Relaxed structures: Fm-3m BaSe(100) on F-43m ZnTe(110)

6 cells of BaSe(100) on 5 of ZnTe(110), with [01-3] along [1-11]; the film is strained by +2.9% and −2.9% in the plane and +0.3% along its normal. The learned potential PET-MAD placed the film on the substrate, for up to three pairs of terminations. DFT then relaxed up to 6 Å on each side of the interface, with the rest of the substrate held and the rest of the film rigid, and the same atoms of each slab alone.

The interface (36 Ba, 36 Se, 45 Te and 45 Zn atoms), relaxed in r2SCAN+rVV10:
162
Lattice="-8.606 6.0853 0 -4.303 -12.1707 0 0 0 50.4" pbc="T T F"
Te -6.458 -7.771 6.666
Te -10.761 -1.686 6.666
Te -6.458 -1.685 6.666
Te -2.155 -1.686 6.666
Te -6.458 4.4 6.666
Zn -8.611 -6.551 7.394
Zn -4.308 -6.551 7.394
Zn -8.611 -0.466 7.394
Zn -4.308 -0.466 7.394
Zn -8.611 5.62 7.394
Zn -6.456 -9.112 8.927
Zn -10.759 -3.026 8.927
Zn -6.456 -3.026 8.927
Zn -2.153 -3.026 8.927
Zn -6.456 3.059 8.927
Te -4.306 -10.643 9.031
Te -8.609 -4.557 9.031
Te -4.306 -4.557 9.031
Te -8.609 1.528 9.031
Te -4.306 1.528 9.031
Te -6.454 -7.624 11.135
Te -10.757 -1.538 11.135
Te -6.454 -1.538 11.135
Te -2.151 -1.538 11.135
Te -6.454 4.547 11.135
Zn -8.605 -6.096 11.178
Zn -4.302 -6.096 11.178
Zn -8.605 -0.011 11.178
Zn -4.302 -0.011 11.178
Zn -8.605 6.075 11.178
Te -4.303 -10.649 13.301
Zn -6.454 -9.128 13.301
Te -8.606 -4.564 13.301
Te -4.303 -4.564 13.301
Zn -10.757 -3.043 13.301
Zn -6.454 -3.043 13.301
Zn -2.151 -3.043 13.301
Te -8.606 1.521 13.301
Te -4.303 1.521 13.301
Zn -6.455 3.043 13.301
Te -6.454 -7.607 15.453
Zn -8.606 -6.085 15.453
Zn -4.303 -6.085 15.453
Te -10.757 -1.521 15.453
Te -6.455 -1.521 15.453
Te -2.151 -1.521 15.453
Zn -8.606 0 15.453
Zn -4.303 0 15.453
Zn 0 0 15.453
Te -6.455 4.564 15.453
Te -4.303 -10.649 17.604
Zn -6.454 -9.128 17.604
Te -8.606 -4.564 17.604
Te -4.303 -4.564 17.604
Zn -10.757 -3.043 17.604
Zn -6.454 -3.043 17.604
Zn -2.151 -3.043 17.604
Te -8.606 1.521 17.604
Te -4.303 1.521 17.604
Zn -6.455 3.043 17.604
Zn -8.634 -6.115 19.709
Zn -4.299 -6.078 19.734
Te -10.728 -1.461 19.713
Te -6.471 -1.465 19.709
Zn -8.607 6.029 19.685
Te -6.458 -7.602 19.752
Te -2.15 -1.549 19.766
Zn -4.284 0.006 19.794
Te -6.463 4.512 19.767
Zn -8.6 0.13 19.884
Te -4.31 -10.598 21.757
Te -8.603 -4.476 21.796
Te -4.236 -4.464 21.841
Zn -10.781 -2.998 21.811
Zn -6.425 -2.982 21.827
Zn -6.543 -9.178 21.872
Zn -6.502 2.939 21.916
Zn -1.979 -2.982 21.99
Te -4.327 1.453 22.007
Te -8.617 1.402 22.2
Zn -8.587 -6.469 23.371
Zn -4.359 -6.488 23.36
Zn -8.535 5.724 23.423
Te -6.346 -1.645 24.036
Te -6.476 -7.722 24.081
Te -10.955 -1.821 24.143
Te -6.404 4.443 24.079
Te -2.102 -1.464 24.169
Zn -4.362 0.14 24.37
Zn -8.659 -0.764 24.724
Se -4.728 1.168 26.602
Ba -8.153 2.518 27.014
Ba -8.098 -7.861 27.239
Ba -3.876 -5.879 27.248
Ba -10.271 -3.771 27.247
Se -8.992 -0.59 27.166
Se -7.064 -4.843 27.321
Ba -1.576 0.223 27.305
Ba -5.823 -1.887 27.376
Se -4.858 -8.925 27.456
Se -11.323 -6.732 27.51
Se -2.735 -2.903 27.523
Ba -9.138 -0.722 30.545
Se -8.002 2.281 30.464
Ba -4.845 -8.889 30.603
Se -8.097 -7.899 30.555
Ba -11.299 -6.822 30.629
Se -3.76 -5.858 30.556
Ba -7.009 -4.841 30.565
Se -10.191 -3.755 30.559
Ba -2.657 -2.824 30.633
Se -5.938 -1.761 30.614
Se -1.68 0.248 30.594
Ba -4.848 1.256 30.59
Se -4.844 -8.877 33.887
Ba -8.071 -7.862 33.887
Se -11.298 -6.848 33.887
Ba -3.768 -5.834 33.887
Se -6.995 -4.82 33.887
Ba -10.223 -3.805 33.887
Se -2.692 -2.791 33.887
Ba -5.92 -1.777 33.887
Se -9.147 -0.763 33.887
Ba -1.617 0.251 33.887
Se -4.844 1.266 33.887
Ba -8.071 2.28 33.887
Ba -4.844 -8.877 37.201
Se -8.071 -7.862 37.201
Ba -11.298 -6.848 37.201
Se -3.768 -5.834 37.201
Ba -6.995 -4.82 37.201
Se -10.223 -3.805 37.201
Ba -2.692 -2.791 37.201
Se -5.92 -1.777 37.201
Ba -9.147 -0.763 37.201
Se -1.617 0.251 37.201
Ba -4.844 1.266 37.201
Se -8.071 2.28 37.201
Se -4.844 -8.874 40.514
Ba -8.066 -7.863 40.519
Se -11.299 -6.846 40.514
Ba -3.763 -5.835 40.519
Se -6.996 -4.817 40.514
Ba -10.217 -3.806 40.519
Se -2.693 -2.789 40.514
Ba -5.914 -1.778 40.519
Se -9.147 -0.76 40.514
Ba -1.611 0.25 40.519
Se -4.844 1.268 40.514
Ba -8.066 2.279 40.519
Ba -4.84 -8.88 43.75
Ba -11.295 -6.851 43.75
Ba -6.992 -4.823 43.75
Ba -2.689 -2.794 43.75
Ba -9.143 -0.766 43.75
Ba -4.84 1.263 43.75
Se -8.067 -7.864 43.774
Se -3.764 -5.835 43.774
Se -10.219 -3.807 43.774
Se -5.916 -1.778 43.774
Se -1.613 0.25 43.774
Se -8.067 2.279 43.774

The strained slab of Fm-3m BaSe(100) alone (36 Ba and 36 Se atoms), relaxed in r2SCAN+rVV10:
72
Lattice="-8.606 6.0853 0 -4.303 -12.1707 0 0 0 30.24" pbc="T T F"
Se -4.841 -8.877 6.888
Ba -8.069 -7.864 6.913
Se -11.296 -6.847 6.888
Ba -3.769 -5.835 6.912
Se -6.992 -4.82 6.887
Ba -10.221 -3.806 6.911
Se -2.691 -2.79 6.887
Ba -5.914 -1.78 6.914
Se -9.146 -0.764 6.887
Ba -1.612 0.249 6.913
Se -4.843 1.266 6.89
Ba -8.068 2.275 6.911
Ba -4.842 -8.876 10.145
Ba -11.297 -6.848 10.143
Ba -6.997 -4.818 10.145
Se -10.224 -3.804 10.15
Ba -2.689 -2.792 10.145
Ba -9.148 -0.762 10.144
Ba -4.844 1.266 10.144
Se -8.072 2.282 10.15
Se -8.072 -7.86 10.15
Se -3.77 -5.832 10.151
Se -5.92 -1.775 10.151
Se -1.618 0.254 10.151
Se -4.846 -8.875 13.466
Ba -8.073 -7.861 13.466
Se -11.3 -6.846 13.466
Ba -3.77 -5.832 13.466
Se -6.997 -4.818 13.466
Ba -10.224 -3.804 13.466
Se -2.694 -2.79 13.466
Ba -5.921 -1.775 13.466
Se -9.149 -0.761 13.466
Ba -1.618 0.253 13.466
Se -4.846 1.267 13.466
Ba -8.073 2.282 13.466
Ba -4.846 -8.875 16.779
Se -8.073 -7.861 16.779
Ba -11.3 -6.846 16.779
Se -3.77 -5.832 16.779
Ba -6.997 -4.818 16.779
Se -10.224 -3.804 16.779
Ba -2.694 -2.79 16.779
Se -5.921 -1.775 16.779
Ba -9.149 -0.761 16.779
Se -1.618 0.253 16.779
Ba -4.846 1.267 16.779
Se -8.073 2.282 16.779
Se -4.846 -8.872 20.093
Ba -8.067 -7.862 20.098
Se -11.3 -6.844 20.093
Ba -3.765 -5.833 20.098
Se -6.997 -4.815 20.093
Ba -10.219 -3.805 20.098
Se -2.694 -2.787 20.093
Ba -5.916 -1.776 20.098
Se -9.149 -0.758 20.093
Ba -1.613 0.252 20.098
Se -4.846 1.27 20.093
Ba -8.067 2.281 20.098
Ba -4.842 -8.878 23.329
Ba -11.296 -6.85 23.329
Ba -6.993 -4.821 23.329
Ba -2.69 -2.793 23.329
Ba -9.145 -0.764 23.329
Ba -4.842 1.264 23.329
Se -8.069 -7.862 23.353
Se -3.766 -5.833 23.353
Se -10.22 -3.805 23.353
Se -5.917 -1.777 23.353
Se -1.614 0.252 23.353
Se -8.069 2.28 23.353
